Relaxed structures from a DFT study of these cases:
- an As dangling bond (backed by one Al, one Ga and one In) with added F near the interface of Al2O3 on As-terminated In0.5Ga0.5As(001)
- an As dangling bond (backed by one Al, one Ga and one In) near the interface of Al2O3 on As-terminated In0.5Ga0.5As(001)

They can include metastable forms and reference structures, such as a clean host or a free molecule. Learned potentials proposed many of the starting structures, and made any amorphous part.

A periodic cell (Al58As56FGa24H3In24O81, charge -2), relaxed in HSE06:
247
Lattice="11.849 0 0 0 11.7451 0 -0.5169 -0.4714 31.2563" pbc="T T T"
As 0.862 0.615 0.263
As 7.983 2.018 0.303
As 8.15 7.729 0.268
As 10.673 4.786 0.426
As 0.699 6.435 0.519
As 3.468 9.383 0.675
As 9.635 9.665 0.67
In 5.802 8.666 1.486
In 0.001 2.705 1.558
In 5.566 3.086 1.556
Ga 2.674 11.493 1.632
Ga 2.766 5.527 1.718
Ga 8.525 -0.023 1.759
Ga 9.026 5.897 1.866
In 11.745 8.558 1.868
As 4.151 1.318 3.014
As 10.114 1.341 3.118
As 7.38 4.35 3.056
As 4.212 7.101 3.08
As 7.244 10.121 3.189
As 1.45 4.101 3.272
As 1.415 10.096 3.302
As 10.159 7.266 3.507
Ga 8.692 2.786 4.538
Ga 2.849 2.688 4.649
In 5.737 5.678 4.629
Ga 2.837 8.562 4.601
In 5.66 11.629 4.607
In 11.739 5.603 4.736
Ga 8.653 8.724 4.744
In 11.604 11.572 4.661
As 1.426 1.26 6.12
As 7.32 1.327 6.065
As 4.184 4.184 6.136
As 10.028 4.202 6.129
As 1.467 7.148 6.14
As 7.285 7.188 6.138
As 4.135 10.1 6.106
As 10.045 10.148 6.197
Ga 8.674 -0.112 7.583
In 11.676 2.749 7.563
In 5.768 2.752 7.615
Ga 2.809 5.671 7.573
Ga 8.681 5.724 7.571
In 11.682 8.624 7.581
In 5.725 8.67 7.612
Ga 2.771 11.545 7.591
As 1.409 4.239 9.042
As 4.149 1.28 9.075
As 10.068 1.312 9.054
As 7.327 4.27 9.08
As 4.139 7.155 9.053
As 10.052 7.181 9.062
As 1.406 10.099 9.083
As 7.329 10.156 9.068
In 11.658 -0.154 10.529
Ga 2.78 2.782 10.506
Ga 8.723 2.801 10.497
In 11.631 5.678 10.509
Ga 2.77 8.597 10.519
Ga 8.695 8.687 10.53
In 5.758 -0.146 10.574
In 5.706 5.717 10.558
As 1.376 1.372 11.979
As 7.361 1.393 12.001
As 4.127 4.223 12.042
As 10.08 4.195 12.023
As 1.358 7.144 11.978
As 7.302 7.213 11.994
As 4.181 10.044 11.963
As 10.073 10.15 12.026
Ga 2.797 -0.164 13.282
Ga 8.66 5.692 13.384
Ga 8.754 -0.028 13.464
In 5.799 2.831 13.543
Ga 2.669 5.657 13.464
In -0.196 8.629 13.473
In -0.177 2.785 13.588
In 5.752 8.651 13.566
As 4.145 1.241 14.775
As 1.406 10.236 14.769
As 4 7.139 14.889
As 9.964 7.13 14.855
As 7.397 10.278 14.884
As 7.317 4.419 15.043
As 10.103 1.349 15.136
As 1.37 4.247 15.126
Ga 2.845 8.883 16.238
Ga 8.766 8.772 16.29
In 5.626 -0.184 16.38
Ga 2.787 2.527 16.394
Ga 8.68 2.937 16.493
In 5.501 5.754 16.522
In 11.514 5.788 16.479
In -0.103 -0.236 16.556
As 0.732 7.995 17.461
As 6.566 7.986 17.509
As 2.104 0.54 17.713
As 4.575 3.582 17.681
H 8.41 0.358 17.802
As 7.294 1.39 17.823
As 4.655 9.606 17.835
As 10.627 9.479 17.874
As 9.998 4.532 18.274
H 1.052 7.705 18.913
Al 3.048 3.969 19.413
O 9.649 -0.195 19.77
O 1.442 4.685 19.762
O 6.899 5.934 19.845
O 0.005 2.002 19.932
Al -0.133 3.784 19.892
Al 6.926 7.881 19.914
Al 1.576 1.074 20.003
Al 8.65 5.747 20.01
O 6.964 9.662 20.193
Al 7.446 1.786 20.278
O 4.561 0.352 20.415
O 2.794 2.447 20.393
O 8.789 7.527 20.403
Al 10.427 1.108 20.534
O 3.846 5.191 20.539
Al 8.373 10.709 20.522
O 9.128 2.373 20.562
Al 5.688 10.859 20.734
O 6.034 2.78 20.781
Al 4.429 1.956 20.88
Al 5.488 5.781 20.886
O 7.178 0.19 21.013
Al 2.166 5.865 21.032
O 5.463 7.552 21.089
O 1.133 -0.072 21.241
O 2.66 7.552 21.378
O 11.182 3.877 21.625
O 8.761 4.997 21.64
O 0.406 6.414 21.565
Al 9.856 8.283 21.669
O -0.291 8.932 21.787
O 9.156 9.915 21.889
Al 4.154 8.35 22.033
Al 9.34 3.353 22.064
O 4.783 10.052 22.082
O 10.556 0.829 22.31
Al 1.099 7.906 22.318
Al 0.654 10.45 22.339
O 6.236 5.151 22.409
O 4.309 2.77 22.546
Al 6.131 3.357 22.514
O 2.029 4.887 22.548
Al 0.211 5.038 22.642
O 7.778 2.602 22.671
Al 7.913 5.928 22.955
O 9.288 7.208 22.99
O 1.968 9.453 22.967
Al 2.774 3.454 23.139
Al 9.732 10.882 23.252
Al -0.382 1.941 23.369
O 1.27 2.619 23.444
Al 4.791 11.02 23.643
O 10.105 3.045 23.721
O 4.101 7.735 23.726
O 5.871 0.813 23.76
O 11.412 10.719 23.807
O 8.469 0.078 24.021
O 1.176 7.41 24.022
Al 7.456 1.534 24.054
O 3.548 0.548 24.2
O 7.083 7.133 24.174
O 11.406 5.234 24.304
O 6.108 3.163 24.352
O 8.287 4.89 24.429
O 6.137 10.086 24.429
Al 2.57 8.61 24.538
O 9.045 9.498 24.52
Al 4.63 1.973 24.59
Al 8.781 7.776 24.611
Al 5.406 7.211 24.803
O 3.3 3.384 24.851
Al 9.95 4.338 24.948
O 3.765 9.979 24.869
O 0.038 1.351 24.979
Al 7.723 10.514 24.999
Al 6.67 4.615 25.179
O 5.149 5.514 25.298
Al 0.705 6.25 25.257
Al -0.118 -0.31 25.4
Al 1.519 2.389 25.362
Al 3.032 -0.308 25.735
O 2.283 5.817 25.825
O 7.895 1.666 25.856
O 9.514 7.018 25.95
O 1.363 10.714 25.948
Al 5.347 9.833 26.048
Al 3.645 4.833 26.156
O 5.383 8.092 26.334
O 2.207 8.389 26.274
O 2.489 1.274 26.36
O 4.963 1.962 26.376
O 0.88 3.569 26.406
O 10.35 0.078 26.497
O 9.851 3.48 26.488
Al 9.532 1.693 26.65
O 7.15 10.263 26.629
O 6.824 4.059 26.811
O 0.2 6.802 26.84
Al 6.573 2.298 26.871
O 4.428 11.076 26.923
O 11.127 9.28 27.245
Al 10.489 7.607 27.271
Al 1.133 9.497 27.336
Al 2.073 6.894 27.413
Al 3.468 2.007 27.668
O 3.381 3.811 27.656
O 3.892 6.234 27.669
Al 10.649 10.841 28.002
Al 1.236 3.68 28.094
Al 5.14 7.462 28.079
O 8.517 8.446 28.337
Al 7.723 9.982 28.284
O 9.413 1.936 28.413
Al 9.777 3.704 28.373
Al 6.818 4.823 28.402
O 6.653 6.559 28.39
O 0.489 11.07 28.406
O 6.919 1.965 28.52
O 1.806 8.38 28.625
O 1.835 2.033 28.69
O 1.636 5.478 28.676
O 9.066 11.107 28.732
Al 4.757 11.171 28.693
O -0.423 4.098 28.783
O 8.521 4.895 28.795
O 10.353 6.755 28.849
O 4.66 9.033 28.766
O 4.485 1.274 28.959
Al 8.459 6.847 29.105
O 6.544 11.066 29.067
Al 3.804 4.995 29.211
O 2.993 10.976 29.229
Al 8.04 0.783 29.287
O 5.51 4.067 29.273
Al 1.555 0.392 29.416
Al -0.066 5.767 29.366
Al 3.063 9.2 29.596
Al 5.653 2.327 29.79
F 4.381 6.49 29.974
H 9.525 9.42 30.496
As 3.113 3.552 31.237

A periodic cell (Al58As56FGa24H3In24O81, net moment 2 μB), relaxed in HSE06:
247
Lattice="11.849 0 0 0 11.7451 0 -0.5169 -0.4714 31.2563" pbc="T T T"
As 3.627 3.55 0.164
As 7.95 1.959 0.31
As 8.188 7.598 0.265
As 1.981 1.657 0.382
As 10.644 4.687 0.364
As 0.706 6.322 0.44
As 9.642 9.572 0.642
As 4.144 9.957 0.591
In 5.744 2.849 1.681
Ga 2.706 5.349 1.691
In 6.011 8.458 1.659
Ga 8.554 11.648 1.68
In 11.755 2.787 1.761
In 11.761 8.46 1.799
Ga 9.065 5.82 1.86
Ga 2.953 11.679 1.879
As 4.18 7.01 2.979
As 10.143 1.222 3.121
As 7.436 4.321 3.088
As 1.497 10.079 3.139
As 4.373 1.297 3.329
As 7.367 10.072 3.25
As 1.472 4.087 3.404
As 10.226 7.204 3.495
Ga 8.779 2.766 4.572
In 5.794 5.689 4.626
Ga 2.903 8.562 4.562
In 11.731 11.534 4.655
Ga 2.92 2.697 4.789
In -0.072 5.623 4.849
Ga 8.765 8.681 4.785
In 5.84 11.494 4.811
As 7.45 1.313 6.138
As 1.496 1.215 6.168
As 4.266 4.224 6.183
As 10.086 4.17 6.184
As 1.545 7.181 6.156
As 7.352 7.168 6.152
As 4.181 10.021 6.16
As 10.164 10.124 6.206
In -0.108 2.717 7.617
Ga 2.873 5.695 7.622
Ga 8.729 5.697 7.619
In -0.09 8.618 7.648
Ga 8.794 11.607 7.637
In 5.846 2.742 7.654
In 5.797 8.619 7.673
Ga 2.845 11.511 7.653
As 4.22 1.269 9.101
As 10.147 1.292 9.117
As 1.47 4.238 9.063
As 7.385 4.254 9.13
As 4.202 7.139 9.118
As 10.108 7.165 9.089
As 1.476 10.085 9.145
As 7.405 10.137 9.086
Ga 2.841 2.776 10.535
Ga 8.78 2.783 10.55
In -0.165 5.665 10.55
In 5.76 5.689 10.618
Ga 2.834 8.585 10.586
Ga 8.758 8.673 10.57
In -0.123 11.572 10.596
In 5.829 11.578 10.606
As 1.44 1.369 12.012
As 7.411 1.376 12.042
As 1.405 7.135 12.024
As 7.353 7.206 12.024
As 4.246 10.036 12.011
As 4.169 4.207 12.085
As 10.13 4.187 12.067
As 10.127 10.135 12.07
Ga 2.847 -0.171 13.32
Ga 8.701 5.691 13.421
Ga 8.808 -0.04 13.504
Ga 2.713 5.645 13.509
In -0.142 8.627 13.527
In -0.124 2.77 13.622
In 5.837 2.812 13.577
In 5.801 8.62 13.617
As 4.172 1.24 14.818
As 1.462 10.239 14.824
As 4.046 7.107 14.949
As 10.007 7.128 14.889
As 7.444 10.26 14.911
As 7.341 4.411 15.067
As 10.16 1.334 15.168
As 1.41 4.237 15.167
Ga 8.819 8.773 16.328
Ga 2.878 8.853 16.284
In 5.658 -0.209 16.381
Ga 2.799 2.514 16.434
Ga 8.724 2.935 16.484
In 11.548 5.781 16.507
In -0.052 -0.239 16.618
In 5.543 5.712 16.595
As 0.772 7.977 17.504
As 6.598 7.977 17.515
H 8.44 0.34 17.762
As 2.145 0.568 17.808
As 7.329 1.373 17.771
As 4.57 3.516 17.786
As 10.675 9.468 17.927
As 4.697 9.601 17.867
As 9.975 4.532 18.256
H 1.102 7.694 18.955
Al 2.991 3.984 19.447
O 9.59 -0.224 19.748
O 1.387 4.689 19.748
O 6.864 5.931 19.842
Al -0.183 3.765 19.866
Al 6.9 7.876 19.915
O -0.023 1.979 19.962
Al 8.618 5.748 19.993
Al 1.555 1.077 20.093
Al 7.444 1.77 20.198
O 6.923 9.647 20.196
O 4.507 0.392 20.318
O 8.756 7.522 20.411
Al 10.383 1.07 20.504
O 9.113 2.354 20.531
Al 8.311 10.703 20.526
O 3.796 5.205 20.559
Al 5.606 10.854 20.617
O 2.727 2.533 20.657
O 6.086 2.826 20.712
Al 4.485 2.005 20.756
Al 5.453 5.784 20.881
O 7.103 0.195 20.951
Al 2.101 5.882 21.032
O 5.423 7.55 21.081
O 1.113 -0.087 21.301
O 2.6 7.562 21.396
O 11.123 3.887 21.587
O 8.726 4.993 21.621
O 0.356 6.428 21.576
Al 9.812 8.291 21.673
O -0.342 8.934 21.852
O 9.105 9.919 21.895
Al 9.309 3.349 22.017
Al 4.111 8.356 21.997
O 4.7 10.072 22.004
O 10.488 0.758 22.282
O 6.218 5.163 22.404
Al 1.045 7.889 22.377
Al 0.609 10.44 22.386
O 4.396 2.702 22.492
Al 6.16 3.365 22.463
O 1.954 4.81 22.489
Al 0.152 5.03 22.609
O 7.771 2.586 22.658
Al 2.698 3.252 22.725
Al 7.901 5.929 22.938
O 9.262 7.204 22.995
O 1.889 9.428 23.037
Al 9.704 10.898 23.244
Al 11.401 1.878 23.32
O 1.222 2.476 23.283
Al 4.752 11.02 23.564
O 10.074 3.014 23.667
O 4.07 7.75 23.7
O 5.856 0.787 23.758
O 11.383 10.764 23.856
O 8.451 0.097 24.04
O 3.505 0.548 24.1
Al 7.42 1.543 24.051
O 1.187 7.32 24.067
O 7.066 7.11 24.19
O 6.104 3.174 24.315
O 11.378 5.207 24.286
O 6.095 10.061 24.348
Al 4.602 1.982 24.438
O 8.281 4.89 24.415
Al 2.544 8.577 24.547
O 9.008 9.504 24.512
O 3.21 3.353 24.598
Al 8.763 7.781 24.61
Al 5.375 7.205 24.744
O 3.712 9.998 24.836
Al 9.927 4.292 24.892
Al 7.668 10.511 24.948
O -0.029 1.436 24.989
Al 6.653 4.632 25.143
Al 1.507 2.452 25.168
O 5.104 5.509 25.253
Al 0.773 6.079 25.286
Al -0.156 -0.228 25.426
Al 2.987 -0.256 25.659
Al 3.576 4.67 25.813
O 7.815 1.677 25.874
O 2.441 5.951 25.858
O 9.503 7.079 25.975
Al 5.288 9.88 25.956
O 1.31 10.832 26.065
O 2.445 1.365 26.223
O 0.947 3.779 26.158
O 4.899 2.039 26.267
O 5.34 8.131 26.255
O 2.167 8.49 26.309
O 9.817 3.464 26.446
O 10.317 0.109 26.528
Al 9.449 1.695 26.64
O 7.073 10.289 26.58
O 6.76 4.112 26.796
O 4.397 11.153 26.83
Al 6.492 2.356 26.853
O 0.259 6.747 26.859
Al 10.571 7.598 27.224
O 11.126 9.305 27.314
Al 2.124 6.995 27.405
Al 1.109 9.569 27.376
Al 3.444 2.114 27.496
O 3.416 3.925 27.463
Al 1.121 3.743 27.9
O 3.823 6.571 28.013
Al 5.207 7.627 27.966
Al 10.568 10.876 28.034
Al 9.662 3.74 28.317
Al 7.631 10.068 28.252
O 9.272 1.983 28.392
Al 6.691 4.837 28.411
O 6.563 6.584 28.403
O 8.313 8.512 28.426
O 1.759 2.152 28.492
O 6.771 2.129 28.555
O 11.342 4.148 28.616
O 1.649 5.387 28.631
O 0.345 11.182 28.598
Al 4.708 11.278 28.582
O 1.759 8.448 28.682
O 4.697 9.155 28.723
O 8.978 11.167 28.729
O 4.355 1.348 28.848
O 8.423 4.935 28.768
O 10.308 6.793 28.803
Al 3.597 5.088 29.029
Al 8.388 6.87 29.045
O 6.479 11.233 28.972
O 2.922 11.012 29.082
Al 7.888 0.858 29.244
Al 1.585 0.52 29.271
O 5.292 4.185 29.271
Al -0.097 5.773 29.277
Al 3.083 9.266 29.513
Al 5.432 2.439 29.79
F 3.625 5.883 30.535
H 9.495 9.318 30.452

A periodic cell (Al58As56FGa24H3In24O81, charge +1, net moment 1 μB), relaxed in HSE06:
247
Lattice="11.849 0 0 0 11.7451 0 -0.5169 -0.4714 31.2563" pbc="T T T"
As 3.604 3.584 0.164
As 7.919 2 0.289
As 8.177 7.649 0.27
As 1.996 1.692 0.387
As 10.646 4.731 0.372
As 0.697 6.356 0.426
As 9.62 9.614 0.636
As 4.121 9.969 0.594
In 5.684 2.876 1.735
Ga 2.668 5.358 1.712
In 5.98 8.477 1.66
Ga 8.483 11.672 1.699
In 11.752 2.82 1.76
In 11.73 8.471 1.821
Ga 9.057 5.858 1.868
Ga 2.944 11.696 1.882
As 4.156 7.017 2.978
As 10.117 1.24 3.084
As 7.414 4.354 3.083
As 1.471 10.103 3.129
As 7.328 10.09 3.254
As 4.345 1.299 3.354
As 1.451 4.101 3.42
As 10.204 7.223 3.513
Ga 8.748 2.779 4.554
In 5.769 5.704 4.638
Ga 2.867 8.569 4.555
In 11.691 11.544 4.648
Ga 2.896 2.708 4.805
Ga 8.743 8.706 4.793
In 5.818 11.507 4.837
In 11.757 5.638 4.863
As 7.437 1.334 6.131
As 7.327 7.189 6.146
As 4.152 10.017 6.148
As 1.457 1.226 6.158
As 4.246 4.234 6.186
As 10.06 4.169 6.165
As 1.527 7.197 6.155
As 10.14 10.141 6.207
In 11.711 2.726 7.623
Ga 2.856 5.707 7.624
Ga 8.702 5.701 7.607
Ga 2.809 11.511 7.641
Ga 8.775 11.625 7.639
In 5.828 2.754 7.658
In -0.11 8.631 7.652
In 5.768 8.626 7.681
As 4.197 1.265 9.079
As 10.126 1.3 9.118
As 1.447 4.249 9.051
As 7.368 4.265 9.123
As 4.181 7.143 9.118
As 10.088 7.164 9.072
As 1.456 10.093 9.142
As 7.382 10.15 9.075
Ga 2.82 2.777 10.521
In 5.805 -0.16 10.605
Ga 8.762 2.794 10.55
In 5.744 5.697 10.622
In 11.665 5.673 10.552
Ga 2.815 8.592 10.587
Ga 8.736 8.677 10.559
In -0.141 11.581 10.6
As 1.427 1.376 12.004
As 7.392 1.383 12.032
As 1.389 7.142 12.019
As 7.34 7.212 12.017
As 4.23 10.04 12.007
As 4.153 4.203 12.07
As 10.116 4.193 12.061
As 10.109 10.133 12.056
Ga 2.835 -0.164 13.317
Ga 8.689 5.697 13.418
Ga 8.79 -0.04 13.496
Ga 2.7 5.645 13.5
In -0.159 8.631 13.527
In -0.135 2.776 13.621
In 5.822 2.816 13.577
In 5.789 8.625 13.617
As 4.162 1.241 14.815
As 1.45 10.245 14.815
As 4.037 7.104 14.938
As 9.995 7.13 14.886
As 7.431 10.263 14.906
As 7.331 4.413 15.061
As 10.15 1.332 15.154
As 1.401 4.241 15.16
Ga 8.806 8.774 16.324
Ga 2.869 8.854 16.272
In 5.647 -0.206 16.384
Ga 2.792 2.519 16.431
Ga 8.716 2.933 16.478
In 11.541 5.783 16.505
In -0.06 -0.235 16.616
In 5.533 5.714 16.593
As 0.764 7.98 17.493
As 6.591 7.976 17.511
H 8.443 0.334 17.755
As 2.142 0.57 17.801
As 7.33 1.367 17.769
As 4.571 3.513 17.777
As 10.667 9.47 17.919
As 4.686 9.596 17.858
As 9.98 4.522 18.252
H 1.099 7.699 18.944
Al 3.001 3.98 19.448
O 9.596 -0.228 19.745
O 1.396 4.683 19.752
O 6.872 5.928 19.839
Al -0.173 3.759 19.865
Al 6.907 7.872 19.912
O -0.012 1.973 19.965
Al 8.625 5.742 19.989
Al 1.564 1.07 20.093
Al 7.453 1.765 20.198
O 6.929 9.644 20.191
O 4.513 0.384 20.317
O 8.764 7.517 20.408
Al 10.392 1.065 20.502
O 9.122 2.348 20.53
Al 8.319 10.697 20.524
O 3.807 5.197 20.563
Al 5.616 10.851 20.622
O 2.739 2.529 20.666
O 6.093 2.821 20.714
Al 4.496 1.995 20.762
Al 5.463 5.779 20.881
O 7.113 0.191 20.954
Al 2.112 5.874 21.037
O 5.434 7.545 21.082
O 1.127 -0.093 21.301
O 2.611 7.554 21.403
O 11.133 3.881 21.589
O 8.736 4.987 21.618
O 0.368 6.421 21.583
Al 9.823 8.284 21.67
O -0.331 8.927 21.855
O 9.115 9.912 21.893
Al 9.32 3.344 22.014
Al 4.122 8.349 21.998
O 4.71 10.066 22.007
O 10.499 0.749 22.282
O 6.229 5.158 22.407
Al 1.055 7.881 22.381
Al 0.624 10.432 22.384
O 4.409 2.689 22.5
Al 6.171 3.361 22.464
O 1.964 4.799 22.494
Al 0.164 5.022 22.612
O 7.782 2.583 22.657
Al 2.706 3.238 22.715
Al 7.913 5.924 22.933
O 9.273 7.197 22.993
O 1.902 9.421 23.041
Al 9.722 10.894 23.235
Al 11.413 1.87 23.32
O 1.236 2.461 23.288
Al 4.765 11.013 23.566
O 10.085 3.007 23.667
O 4.084 7.746 23.705
O 5.87 0.778 23.761
O 11.399 10.759 23.856
O 8.465 0.085 24.035
Al 7.439 1.532 24.04
O 3.518 0.539 24.107
O 1.2 7.315 24.077
O 7.08 7.101 24.198
O 6.115 3.171 24.322
O 11.395 5.199 24.293
O 6.107 10.049 24.349
Al 4.614 1.975 24.432
O 8.295 4.886 24.413
Al 2.561 8.569 24.544
O 9.024 9.494 24.515
O 3.221 3.342 24.605
Al 8.778 7.773 24.608
Al 5.389 7.203 24.748
O 3.725 9.991 24.843
Al 9.939 4.288 24.885
Al 7.683 10.501 24.943
O -0.023 1.433 24.996
Al 6.665 4.636 25.139
Al 1.523 2.443 25.17
O 5.114 5.507 25.257
Al 0.786 6.075 25.293
Al -0.141 -0.235 25.424
Al 3.001 -0.263 25.665
Al 3.593 4.66 25.812
O 7.844 1.677 25.859
O 2.451 5.936 25.872
O 9.52 7.074 25.977
Al 5.302 9.875 25.956
O 1.321 10.822 26.076
O 2.455 1.354 26.236
O 0.967 3.764 26.171
O 4.913 2.021 26.266
O 5.357 8.126 26.267
O 2.187 8.472 26.309
O 9.833 3.465 26.445
O 10.332 0.099 26.529
Al 9.477 1.691 26.626
O 7.088 10.293 26.579
Al 6.513 2.352 26.822
O 6.768 4.111 26.796
O 4.408 11.14 26.84
O 0.272 6.734 26.881
Al 10.581 7.598 27.225
O 11.145 9.301 27.326
Al 2.148 6.98 27.408
Al 1.126 9.542 27.361
Al 3.469 2.107 27.494
O 3.467 3.921 27.472
Al 1.126 3.73 27.909
O 3.841 6.562 28.034
Al 5.223 7.622 27.976
Al 10.589 10.878 28.037
Al 7.645 10.063 28.247
Al 9.675 3.737 28.3
O 9.299 1.976 28.386
Al 6.702 4.818 28.417
O 6.569 6.567 28.426
O 8.315 8.504 28.426
O 6.801 2.105 28.52
O 1.786 2.157 28.505
O 11.35 4.145 28.624
O 1.669 5.368 28.64
O 0.344 11.204 28.63
Al 4.724 11.259 28.587
O 1.77 8.438 28.683
O 4.708 9.149 28.74
O 8.996 11.157 28.734
O 8.434 4.922 28.779
O 10.31 6.792 28.805
O 4.371 1.335 28.858
Al 3.617 5.067 29.031
Al 8.396 6.863 29.038
O 6.497 11.224 28.982
O 2.933 11.011 29.093
Al 7.92 0.85 29.221
Al -0.082 5.779 29.25
Al 1.602 0.525 29.271
O 5.331 4.143 29.313
Al 3.087 9.265 29.512
Al 5.49 2.387 29.764
H 9.465 9.349 30.444
F 3.649 5.843 30.55
